Relaxed structures from a DFT study of these cases:
- Fe on Ga's site with added H near the interface of amorphous Al2O3 on amorphous InGaZnO4
- Fe on Ga's site near the interface of amorphous Al2O3 on amorphous InGaZnO4

They can include metastable forms and reference structures, such as a clean host or a free molecule. Learned potentials proposed many of the starting structures, and made any amorphous part.

A periodic cell (Al52FeGa19HIn20O158Zn20, charge +3, net moment 3 μB), relaxed in r2SCAN:
271
Lattice="11 0 0 0 11 0 0 0 25.6374" pbc="T T T"
O 7.593 9.484 0.234
Ga 8.306 3.731 0.312
O 0.278 9.915 0.256
In 2.587 3.949 0.51
Zn 6.943 0.246 0.691
Zn 3.549 0.524 0.677
O 5.718 7.182 0.681
Ga 5.706 5.296 1.093
O 8.998 5.303 1.09
In 3.587 7.508 1.097
O 1.398 7.715 1.143
In 9.418 9.08 1.081
O 5.851 3.22 1.189
In 10.964 6.135 1.152
O 3.852 5.38 1.348
O 3.1 2.188 1.648
O 9.08 2.644 1.617
Zn 10.982 2.889 1.633
O 3.353 9.805 1.615
O 0.424 0.972 1.753
Zn 1.476 9.64 1.85
O 0.948 4.459 2.171
O 5.833 0.27 2.369
O 8.806 10.591 2.493
Ga 5.791 2.101 2.579
O 9.645 7.523 2.557
O 6.428 5.543 2.888
Zn 8.482 5.779 2.951
Ga 10.379 0.309 3.095
O 4.333 7.694 3.105
Ga 2.845 2.005 3.436
Zn 8.832 2.87 3.509
O 0.403 9.727 3.498
In 4.295 9.872 3.506
O 1.07 6.719 3.71
O 7.146 2.08 3.85
O 4.598 2.683 3.912
Ga 1.361 4.88 3.946
Zn 5.015 4.681 3.962
Ga 10.748 7.978 3.979
In 7.391 10.899 4.141
O 2.938 0.364 4.212
O 9.376 4.526 4.277
Zn 2.893 7.119 4.256
In 6.077 7.313 4.298
O 1.666 3.013 4.386
O 10.116 1.476 4.5
O 6.044 9.371 4.495
O 3.239 5.191 4.566
Zn 1.603 10.171 5.02
O 7.95 6.878 5.075
O 2.959 8.819 5.139
Ga 5.739 2.391 5.485
O 8.764 10.077 5.538
Zn 0.069 3.009 5.618
O 6.22 4.195 5.569
O 10.699 8.159 5.789
O 0.857 4.917 5.872
O 6.572 0.86 5.951
In 8.349 4.971 6.013
O 5.099 6.821 6.151
In 2.765 3.994 6.301
In 9.774 0.594 6.494
O 4.151 2.361 6.622
In 8.699 8.241 6.615
Zn 0.366 6.556 6.709
O 0.854 10.774 6.726
In 3.877 8.27 6.934
Zn 2.714 0.9 7.04
O 9.65 2.728 6.995
O 1.472 2.533 7.169
Zn 5.68 5.311 7.215
O 4.171 10.37 7.289
O 9.504 6.295 7.383
O 1.767 7.68 7.645
In 6.393 10.784 7.666
Ga 0.811 9.287 7.841
O 7.409 4.579 7.918
O 7.087 8.776 7.887
O 3.964 4.58 8.003
O 8.441 0.464 8.147
Ga 4.391 2.61 8.547
In 8.074 2.613 8.524
O 10.12 9.08 8.597
O 6.085 1.891 8.655
In 0.286 3.095 8.795
Zn 8.797 5.531 9.023
O 3.297 1.115 9.066
O 4.221 8.281 9.053
Ga 3.884 10.199 9.172
O 1.955 9.747 9.344
O 10.952 1.163 9.502
O 5.688 6.053 9.555
O 9.498 3.818 9.662
Zn 2.182 7.727 9.673
In 6.296 8.184 9.733
Ga 3.969 5.177 9.795
O 5.683 10.398 9.806
O 1.773 4.008 9.989
H 6.338 5.458 9.951
In 9.363 10.984 9.985
Zn 1.631 0.519 10.062
Ga 9.975 7.974 10.111
O 8.323 7.056 10.22
O 4.414 3.429 10.317
O 0.422 6.934 10.389
Zn 6.127 1.243 10.553
O 8.057 1.557 10.568
O 3.087 6.426 10.795
Ga 2.845 2.99 11.261
O 9.736 9.418 11.289
In 1.135 5.352 11.635
O 2.143 1.376 11.67
In 9.188 2.819 11.764
O 5.93 8.489 11.914
O 3.445 9.244 11.851
Zn 8.091 6.372 12.094
Fe 4.282 7.472 12.063
O 5.177 1.234 12.202
O 10.965 3.647 12.263
O 8.111 4.559 12.37
O 5.288 6.15 12.43
Zn 5.011 10.334 12.392
O 2.753 4.224 12.585
O 10.101 1.006 12.735
Ga 0.914 1.248 13.025
Ga 9.851 9.113 13.118
O 8.381 7.867 13.253
Ga 2.275 9.114 13.312
O 0.538 8.307 13.406
Zn 4.262 4.839 13.499
O 3.193 7.315 13.484
Ga 5.918 2.044 13.645
O 0.435 5.654 13.625
O 7.777 2.199 13.672
Ga 6.691 8.413 13.759
O 1.569 10.756 13.879
O 5.862 3.85 13.986
Al 7.729 4.074 14.039
O 6.245 10.176 14.033
Al 0.057 3.992 14.079
O 0.95 2.478 14.337
Al 0.604 7.012 14.651
O 9.526 10.006 14.657
In 9.303 1.129 14.793
O 9.412 3.746 14.833
O 7.498 5.613 15.003
O 3.148 9.229 15.058
O 5.738 7.616 15.214
O 5.311 1.459 15.327
Al 3.65 7.515 15.347
O 4.124 5.717 15.367
Al 1.992 10.452 15.625
Al 6.18 10.94 15.638
O 1.967 6.785 15.703
O 10.216 7.273 15.677
O 3.077 3.422 15.803
Al 5.846 5.713 15.791
O 0.662 4.279 16.024
Al 1.416 2.523 16.071
Al 2.441 5.062 16.077
Al 8.638 6.528 16.068
Al 9.847 9.018 16.125
O 7.806 0.366 16.194
O 2.279 1.012 16.291
O 8.181 8.29 16.342
O 0.526 9.672 16.346
Al 4.612 2.78 16.375
O 10.548 1.887 16.506
Al 9.817 3.587 16.67
O 5.772 4.119 16.732
O 5.54 9.768 16.782
Al 6.523 8.244 16.927
O 8.949 5.167 17.193
O 8.091 2.831 17.258
O 6.684 6.406 17.345
O 3.954 7.689 17.282
Al 7.287 4.347 17.614
O 2.76 10.181 17.689
Al 7.895 1.167 17.768
O 2.478 5.236 17.847
O 4.325 1.964 17.898
Al 4.219 9.33 17.859
O 1.555 2.592 18.043
Al 1.023 9.608 18.05
Al 2.668 1.081 18.122
Al 2.737 6.896 18.32
O 10.344 3.542 18.498
O 10.166 9.104 18.47
O 6.493 0.542 18.648
Al 10.889 1.79 18.603
O 1.361 7.959 18.553
O 9.325 0.816 18.743
Al 1.162 4.291 18.664
O 6.746 8.51 18.712
O 0.877 0.207 18.82
O 0.138 5.746 19.024
Al 7.207 6.798 19.148
Al 9.444 5.033 19.246
Al 10.687 7.453 19.187
O 7.478 4.772 19.328
Al 5.138 1.551 19.448
O 8.961 6.852 19.353
O 4.562 9.367 19.645
Al 9.481 10.302 19.629
Al 6.396 9.985 19.794
O 3.357 0.937 19.863
O 3.474 6.757 19.918
O 1.908 4.208 20.337
O 0.441 1.918 20.433
O 5.952 6.405 20.353
O 5.985 2.832 20.453
O 8.01 10.176 20.517
Al 0.981 0.205 20.698
Al 6.139 4.644 20.797
Al 4.85 7.782 20.751
O 5.573 0.38 20.874
O 2.124 9.797 20.856
Al 3.803 10.553 20.93
O 9.725 4.654 20.977
Al 2.96 5.471 20.988
O 0.127 7.521 20.993
O 10.49 10.283 21.046
Al 1.325 2.968 21.478
O 6.195 8.8 21.469
O 4.353 4.597 21.648
Al 6.577 1.667 21.821
Al 10.995 5.672 21.842
Al 1.745 8.283 21.822
O 1.716 6.349 21.979
O 3.61 8.175 22.043
Al 7.595 9.617 22.147
O 8.245 2.315 22.245
O 7.159 4.852 22.316
Al 8.794 4.123 22.401
O 0.992 0.484 22.513
O 2.711 2.436 22.501
O 0.513 4.01 22.637
O 3.88 10.921 22.759
Al 4.141 3.379 22.931
Al 10.608 10.248 22.868
O 6.993 0.104 23.021
O 9.076 9.067 22.977
O 5.609 2.409 23.134
O 9.784 5.962 23.095
Al 2.47 0.837 23.307
O 0.789 8.879 23.279
O 5.018 6.41 23.648
Al 6.58 5.755 23.741
Al 4.169 7.893 23.674
Al 9.271 7.467 23.791
Al 5.355 10.82 23.761
Al 8.681 1.678 23.869
O 9.997 0.512 24.175
O 9.32 3.524 24.17
O 7.577 7.168 24.211
Al 0.106 3.921 24.329
O 5.37 9.116 24.273
O 4.06 3.481 24.698
O 2.827 8.034 24.773
O 2.145 0.514 24.965
Al 5.711 2.645 25.034
Al 1.05 8.404 25.033
O 6.71 4.598 25.116
O 5.2 0.808 25.241
O 7.506 1.95 25.188
O 1.008 5.141 25.202
O 10.278 7.67 25.238
Al 6.571 8.224 25.234
O 0.576 2.564 25.342
Al 0.445 0.738 25.513

A periodic cell (Al52FeGa19HIn20O158Zn20, charge +1, net moment 3 μB), relaxed in r2SCAN:
271
Lattice="11 0 0 0 11 0 0 0 25.6374" pbc="T T T"
O 7.57 9.467 0.22
O 0.278 9.904 0.239
Ga 8.304 3.733 0.307
In 2.574 3.927 0.489
Zn 6.944 0.238 0.668
Zn 3.553 0.52 0.678
O 5.722 7.17 0.684
In 9.408 9.07 1.034
Ga 5.694 5.28 1.073
O 8.978 5.298 1.111
In 3.583 7.492 1.071
O 1.39 7.703 1.134
O 5.836 3.207 1.179
In 10.948 6.128 1.158
O 3.841 5.363 1.325
O 9.069 2.632 1.611
Zn 10.966 2.878 1.618
O 3.343 9.801 1.608
O 0.415 0.962 1.733
O 3.081 2.181 1.655
Zn 1.466 9.628 1.83
O 0.934 4.436 2.17
O 5.817 0.261 2.352
O 8.786 10.585 2.447
O 9.611 7.529 2.533
Ga 5.776 2.092 2.569
O 6.394 5.507 2.88
Zn 8.463 5.776 2.975
Ga 10.359 0.294 3.058
O 4.293 7.667 3.08
Ga 2.799 1.997 3.439
Zn 8.818 2.866 3.501
O 0.382 9.718 3.474
In 4.248 9.851 3.507
O 1.028 6.698 3.676
O 7.134 2.073 3.833
O 4.567 2.662 3.897
Zn 4.974 4.653 3.941
Ga 1.314 4.861 3.942
Ga 10.722 7.973 3.942
In 7.346 10.878 4.077
O 2.883 0.349 4.195
Zn 2.856 7.087 4.22
O 9.388 4.519 4.257
In 6.039 7.277 4.261
O 1.625 2.998 4.417
O 6.021 9.329 4.435
O 10.115 1.457 4.463
O 3.202 5.165 4.551
O 7.901 6.801 5.047
Zn 1.548 10.162 5.031
O 2.897 8.798 5.083
Ga 5.669 2.364 5.481
O 8.7 10.072 5.497
Zn 10.978 3.064 5.644
O 6.192 4.153 5.574
O 10.636 8.155 5.742
O 6.445 0.788 5.863
O 0.828 4.947 5.867
In 8.345 4.876 6.034
O 5.027 6.822 6.105
In 2.696 3.984 6.303
In 9.699 0.618 6.42
In 8.645 8.206 6.545
O 4.06 2.344 6.593
Zn 0.332 6.592 6.708
O 0.784 10.78 6.729
O 9.347 2.815 6.759
In 3.806 8.283 6.893
Zn 2.615 0.909 7.038
Zn 5.617 5.305 7.137
O 1.324 2.559 7.184
O 4.051 10.387 7.218
O 9.473 6.282 7.343
O 1.707 7.731 7.633
In 6.379 10.802 7.622
O 7.048 8.781 7.799
Ga 0.77 9.335 7.917
O 3.939 4.55 7.98
O 7.333 4.653 7.987
O 8.45 0.499 8.114
Ga 4.369 2.61 8.52
In 8.067 2.654 8.509
O 6.086 1.936 8.55
O 10.081 9.105 8.65
O 3.237 1.145 9.034
In 0.387 3.081 8.971
Zn 8.833 5.56 9.03
O 4.184 8.317 8.985
Ga 3.854 10.23 9.105
H 6.367 5.417 9.425
O 1.941 9.756 9.391
O 10.969 1.14 9.568
O 9.537 3.817 9.592
O 5.649 6.051 9.59
In 6.252 8.168 9.631
O 5.648 10.506 9.646
Zn 2.196 7.705 9.678
Ga 3.956 5.147 9.793
In 9.345 10.97 9.972
O 1.899 3.935 10.057
Zn 1.656 0.508 10.162
O 8.285 7.062 10.185
Ga 9.943 7.965 10.168
O 4.496 3.396 10.29
O 0.39 6.915 10.372
Zn 6.116 1.285 10.494
O 8.064 1.585 10.546
O 3.027 6.36 10.734
O 9.733 9.43 11.323
Ga 3.003 2.964 11.361
O 6.038 8.759 11.648
O 2.204 1.381 11.736
In 1.273 5.382 11.653
In 9.207 2.838 11.784
O 3.508 9.379 11.946
Zn 7.744 6.368 12.026
O 5.224 1.317 12.192
O 0.011 3.683 12.223
Fe 4.572 7.838 12.262
O 8.16 4.572 12.37
Zn 5.113 10.434 12.469
O 2.968 4.276 12.596
O 10.124 1.065 12.768
O 5.783 6.584 12.781
Ga 0.944 1.24 13.073
Ga 9.805 9.023 13.142
O 8.347 7.82 13.248
Ga 2.296 9.1 13.349
Zn 4.433 5.13 13.415
O 0.555 8.285 13.411
O 3.321 7.32 13.457
O 0.578 5.63 13.639
Ga 5.93 2.133 13.659
O 7.794 2.222 13.712
Ga 6.632 8.247 13.805
O 5.902 3.932 13.948
O 1.555 10.738 13.925
Al 7.774 4.12 14.044
Al 0.091 3.998 14.052
O 6.252 10.072 14.072
O 1.035 2.526 14.322
Al 0.632 6.997 14.663
O 9.541 9.981 14.659
In 9.297 1.101 14.805
O 9.457 3.798 14.818
O 7.507 5.617 15.06
O 3.142 9.214 15.095
O 5.33 1.459 15.314
O 4.148 5.711 15.388
Al 3.676 7.509 15.38
O 5.739 7.608 15.375
Al 6.179 10.913 15.636
O 1.996 6.782 15.706
O 10.22 7.256 15.652
Al 1.989 10.432 15.675
O 3.094 3.41 15.845
Al 5.856 5.711 15.861
Al 1.437 2.529 16.079
O 0.684 4.274 16.062
Al 2.476 5.058 16.084
Al 8.658 6.517 16.112
Al 9.857 8.998 16.129
O 7.803 0.34 16.202
O 2.28 1.007 16.303
Al 4.619 2.76 16.403
O 8.206 8.273 16.402
O 0.518 9.655 16.384
O 10.559 1.882 16.455
Al 9.85 3.584 16.662
O 5.784 4.094 16.757
O 5.545 9.78 16.826
Al 6.537 8.24 16.977
O 8.103 2.81 17.237
O 8.964 5.14 17.209
O 3.95 7.677 17.328
O 6.706 6.376 17.406
Al 7.307 4.323 17.635
O 2.751 10.172 17.692
Al 7.903 1.155 17.772
O 4.332 1.927 17.917
O 2.525 5.225 17.857
Al 4.209 9.32 17.876
Al 2.661 1.065 18.143
O 1.561 2.583 18.06
Al 1.013 9.587 18.096
Al 2.741 6.877 18.37
O 10.346 3.512 18.499
O 10.19 9.095 18.532
Al 10.903 1.788 18.645
O 1.387 7.956 18.594
O 6.51 0.537 18.67
O 9.338 0.805 18.739
Al 1.174 4.306 18.652
O 6.75 8.498 18.75
O 0.888 0.208 18.836
O 0.139 5.749 18.909
Al 9.478 5.041 19.221
Al 7.224 6.781 19.177
O 8.961 6.834 19.343
Al 10.707 7.44 19.286
O 7.49 4.729 19.351
Al 5.138 1.517 19.474
O 4.562 9.35 19.656
Al 9.484 10.298 19.651
Al 6.393 9.976 19.814
O 3.36 0.898 19.884
O 3.478 6.733 19.968
O 1.899 4.237 20.353
O 5.968 6.386 20.374
O 0.455 1.916 20.451
O 5.996 2.803 20.464
O 8.007 10.176 20.527
Al 0.98 0.2 20.724
Al 6.17 4.619 20.799
Al 4.86 7.763 20.76
O 5.579 0.355 20.895
O 2.083 9.765 20.859
O 9.786 4.702 20.95
O 0.114 7.482 21.016
Al 3.769 10.486 20.954
Al 2.964 5.469 21.079
O 10.457 10.357 21.079
Al 1.31 2.995 21.481
O 6.21 8.78 21.485
O 4.393 4.572 21.656
Al 6.606 1.658 21.824
Al 0.067 5.78 21.818
Al 1.677 8.172 21.779
O 3.621 8.232 22.022
O 1.833 6.276 22.167
Al 7.605 9.613 22.152
O 8.274 2.332 22.252
O 7.201 4.844 22.314
Al 8.884 4.182 22.393
O 1 0.469 22.541
O 2.703 2.446 22.503
O 0.45 3.97 22.642
O 3.876 10.926 22.768
Al 4.151 3.359 22.922
Al 10.616 10.232 22.871
O 7.003 0.099 23.028
O 9.073 9.068 23.001
O 5.62 2.39 23.137
O 9.798 5.925 23.101
Al 2.475 0.846 23.311
O 0.779 8.856 23.282
O 5.037 6.431 23.644
Al 4.152 7.899 23.645
Al 6.59 5.745 23.719
Al 5.358 10.817 23.749
Al 9.286 7.449 23.764
Al 8.701 1.702 23.87
O 10.002 0.52 24.193
O 9.319 3.527 24.212
O 7.59 7.15 24.205
Al 0.103 3.932 24.331
O 5.361 9.113 24.267
O 4.063 3.462 24.692
O 2.834 8.038 24.777
O 2.153 0.522 24.973
Al 5.715 2.631 25.024
Al 1.05 8.384 25.013
O 6.701 4.592 25.109
O 5.2 0.798 25.239
O 7.504 1.942 25.185
O 1.001 5.143 25.218
O 10.273 7.649 25.232
Al 6.558 8.201 25.208
O 0.595 2.571 25.343
Al 0.445 0.735 25.495

A periodic cell (Al52FeGa19HIn20O158Zn20, charge +2, net moment 2 μB), relaxed in r2SCAN:
271
Lattice="11 0 0 0 11 0 0 0 25.6374" pbc="T T T"
O 7.58 9.481 0.24
Ga 8.308 3.745 0.311
O 0.279 9.917 0.256
In 2.59 3.948 0.497
Zn 6.934 0.249 0.665
Zn 3.548 0.529 0.662
O 5.722 7.191 0.682
Ga 5.709 5.305 1.083
O 8.989 5.314 1.111
In 10.957 6.141 1.145
In 3.591 7.511 1.084
O 1.398 7.714 1.142
In 9.414 9.081 1.065
O 5.861 3.224 1.19
O 3.855 5.381 1.346
O 3.107 2.192 1.649
O 9.078 2.653 1.624
Zn 10.981 2.896 1.627
O 3.349 9.82 1.62
O 0.425 0.977 1.753
Zn 1.472 9.634 1.841
O 0.936 4.468 2.184
O 5.843 0.273 2.372
O 8.813 10.584 2.503
Ga 5.796 2.104 2.578
O 9.643 7.535 2.564
O 6.42 5.55 2.893
Zn 8.48 5.79 2.963
Ga 10.383 0.313 3.093
O 4.325 7.7 3.103
Ga 2.845 2.007 3.434
Zn 8.831 2.875 3.509
O 0.412 9.733 3.506
In 4.298 9.879 3.5
O 1.065 6.726 3.734
O 7.143 2.086 3.861
O 4.599 2.685 3.914
Zn 5.006 4.682 3.958
Ga 1.356 4.885 3.951
Ga 10.745 7.991 3.984
In 7.391 10.9 4.138
O 2.949 0.373 4.224
O 9.364 4.526 4.294
Zn 2.889 7.127 4.254
In 6.064 7.314 4.3
O 1.67 3.014 4.394
O 10.115 1.473 4.506
O 6.042 9.372 4.497
O 3.234 5.195 4.573
Zn 1.61 10.182 5.022
O 7.938 6.879 5.082
O 2.959 8.823 5.148
Ga 5.737 2.392 5.489
O 8.752 10.077 5.55
Zn 0.063 3.005 5.62
O 6.204 4.2 5.582
O 10.686 8.159 5.798
O 0.85 4.91 5.881
O 6.567 0.859 5.959
In 8.327 4.972 6.021
O 5.091 6.822 6.158
In 2.761 3.985 6.301
In 9.768 0.591 6.501
O 4.153 2.356 6.636
In 8.686 8.24 6.622
Zn 0.352 6.55 6.71
O 0.848 10.769 6.729
In 3.864 8.266 6.944
O 9.652 2.717 7.009
Zn 2.717 0.893 7.055
O 1.471 2.525 7.176
Zn 5.662 5.314 7.238
O 4.169 10.362 7.313
O 9.489 6.293 7.392
O 1.753 7.672 7.653
In 6.384 10.778 7.674
Ga 0.796 9.278 7.838
O 7.404 4.564 7.927
O 7.074 8.769 7.898
O 3.939 4.572 8.015
O 8.432 0.459 8.157
In 8.067 2.605 8.539
Ga 4.383 2.608 8.566
O 10.105 9.08 8.602
O 6.074 1.879 8.681
In 0.28 3.093 8.797
Zn 8.787 5.526 9.035
O 3.296 1.104 9.081
O 4.202 8.269 9.062
Ga 3.876 10.184 9.202
O 1.937 9.743 9.345
O 10.948 1.159 9.5
O 5.664 6.048 9.486
O 9.494 3.815 9.67
Zn 2.158 7.735 9.694
In 6.278 8.174 9.748
Ga 3.94 5.181 9.812
O 5.686 10.371 9.824
H 6.304 5.467 9.919
O 1.76 4.014 9.996
In 9.361 10.983 9.996
Zn 1.626 0.516 10.068
Ga 9.952 7.978 10.12
O 8.297 7.058 10.23
O 4.393 3.434 10.331
O 0.39 6.925 10.38
Zn 6.125 1.219 10.575
O 8.054 1.552 10.579
O 3.038 6.421 10.822
Ga 2.821 2.999 11.279
O 9.733 9.419 11.301
In 1.11 5.357 11.646
O 2.136 1.377 11.672
In 9.19 2.803 11.784
O 3.448 9.238 11.817
Fe 4.306 7.427 12.008
O 5.909 8.46 11.994
Zn 8.123 6.376 12.123
O 5.174 1.218 12.218
O 5.25 6.057 12.238
O 10.974 3.624 12.268
O 8.13 4.561 12.371
Zn 4.981 10.318 12.438
O 2.734 4.231 12.605
O 10.102 0.975 12.739
Ga 0.916 1.229 13.035
Ga 9.869 9.136 13.144
O 8.395 7.887 13.255
Ga 2.292 9.099 13.291
O 3.228 7.317 13.438
O 0.546 8.305 13.397
Zn 4.274 4.835 13.483
O 0.358 5.664 13.609
Ga 5.925 2.037 13.653
O 7.785 2.191 13.666
Ga 6.718 8.436 13.8
O 1.594 10.743 13.872
O 5.874 3.849 13.963
Al 7.737 4.074 14.039
O 6.258 10.197 14.047
Al 0.06 3.987 14.092
O 0.954 2.466 14.334
Al 0.58 7.011 14.648
O 9.547 10.001 14.699
In 9.306 1.118 14.811
O 9.41 3.727 14.833
O 7.503 5.625 14.983
O 3.177 9.223 15.033
O 5.737 7.616 15.207
O 5.316 1.465 15.338
O 4.145 5.712 15.337
Al 3.673 7.511 15.328
O 1.987 6.772 15.63
Al 2.023 10.443 15.627
O 10.217 7.271 15.703
Al 6.179 10.945 15.658
O 3.088 3.422 15.791
Al 5.859 5.711 15.793
O 0.676 4.281 15.988
Al 1.425 2.523 16.069
Al 2.453 5.063 16.061
Al 8.632 6.531 16.086
O 7.806 0.359 16.205
Al 9.866 9.014 16.197
O 2.293 1.014 16.283
O 8.172 8.295 16.328
O 0.564 9.656 16.336
Al 4.609 2.777 16.392
O 10.554 1.883 16.495
Al 9.806 3.568 16.675
O 5.779 4.114 16.722
O 5.533 9.759 16.777
Al 6.524 8.242 16.932
O 8.928 5.139 17.171
O 8.082 2.809 17.255
O 6.687 6.408 17.33
O 3.95 7.672 17.278
Al 7.285 4.323 17.624
O 2.779 10.183 17.666
Al 7.892 1.154 17.782
O 2.504 5.236 17.826
O 4.325 1.968 17.915
Al 4.221 9.311 17.863
O 1.561 2.604 18.03
Al 1.046 9.605 18.045
Al 2.667 1.078 18.128
Al 2.743 6.884 18.351
O 10.168 9.112 18.418
O 10.337 3.528 18.488
O 6.482 0.529 18.644
Al 10.897 1.792 18.61
O 1.386 7.971 18.554
O 9.332 0.81 18.736
Al 1.168 4.312 18.656
O 6.732 8.504 18.708
O 0.894 0.213 18.801
O 0.131 5.76 18.874
Al 7.21 6.793 19.146
Al 9.468 5.063 19.202
Al 10.709 7.45 19.239
O 7.473 4.769 19.323
O 8.954 6.859 19.285
Al 5.133 1.532 19.469
O 4.558 9.351 19.642
Al 9.486 10.29 19.616
Al 6.386 9.975 19.802
O 3.359 0.908 19.868
O 3.467 6.74 19.951
O 1.89 4.247 20.346
O 0.461 1.922 20.417
O 5.957 6.401 20.352
O 6.005 2.819 20.452
O 8.01 10.162 20.496
Al 0.983 0.205 20.694
Al 6.16 4.638 20.8
Al 4.85 7.772 20.757
O 2.09 9.774 20.842
O 5.579 0.368 20.881
O 9.77 4.737 20.931
Al 3.772 10.5 20.943
O 0.115 7.502 20.972
O 10.468 10.341 21.038
Al 2.954 5.481 21.074
Al 1.295 2.998 21.474
O 6.206 8.793 21.464
O 4.386 4.585 21.65
Al 6.61 1.674 21.822
Al 0.052 5.808 21.799
Al 1.673 8.186 21.766
O 3.615 8.231 22.019
Al 7.604 9.624 22.134
O 1.814 6.288 22.153
O 8.279 2.351 22.252
O 7.201 4.864 22.309
Al 8.891 4.203 22.39
O 0.995 0.483 22.511
O 2.692 2.465 22.505
O 0.413 3.967 22.628
Al 10.615 10.244 22.847
O 3.873 10.941 22.758
Al 4.147 3.373 22.924
O 7.001 0.111 23.008
O 9.073 9.085 22.985
O 5.617 2.404 23.133
O 9.796 5.953 23.088
Al 2.465 0.855 23.298
O 0.776 8.868 23.273
O 5.039 6.446 23.637
Al 4.153 7.914 23.647
Al 6.593 5.762 23.72
Al 5.358 10.835 23.739
Al 9.287 7.473 23.766
Al 8.712 1.722 23.871
O 10.01 0.533 24.183
O 9.32 3.548 24.219
O 7.593 7.17 24.207
Al 0.11 3.932 24.328
O 5.369 9.131 24.261
O 4.07 3.479 24.695
O 2.839 8.06 24.783
O 2.144 0.526 24.96
Al 5.723 2.65 25.026
Al 1.053 8.405 25.012
O 6.705 4.61 25.113
O 5.205 0.812 25.237
O 7.511 1.955 25.185
O 1.013 5.144 25.213
O 10.276 7.668 25.236
Al 6.565 8.223 25.21
O 0.592 2.577 25.352
Al 0.442 0.744 25.502
